Relaxed crystal structures

Zn2Ti3O8 (P4332), relaxed in r2SCAN+U:
{"group": "P4_332", "cell": {"a": 8.383}, "sites": [["Zn", "8c", 0.2571, 0.2571, 0.2571], ["Ti", "12d", 0.125, 0.3622, 0.8878], ["O", "8c", 0.3923, 0.3923, 0.3923], ["O", "24e", 0.1081, 0.1396, 0.3914]]}
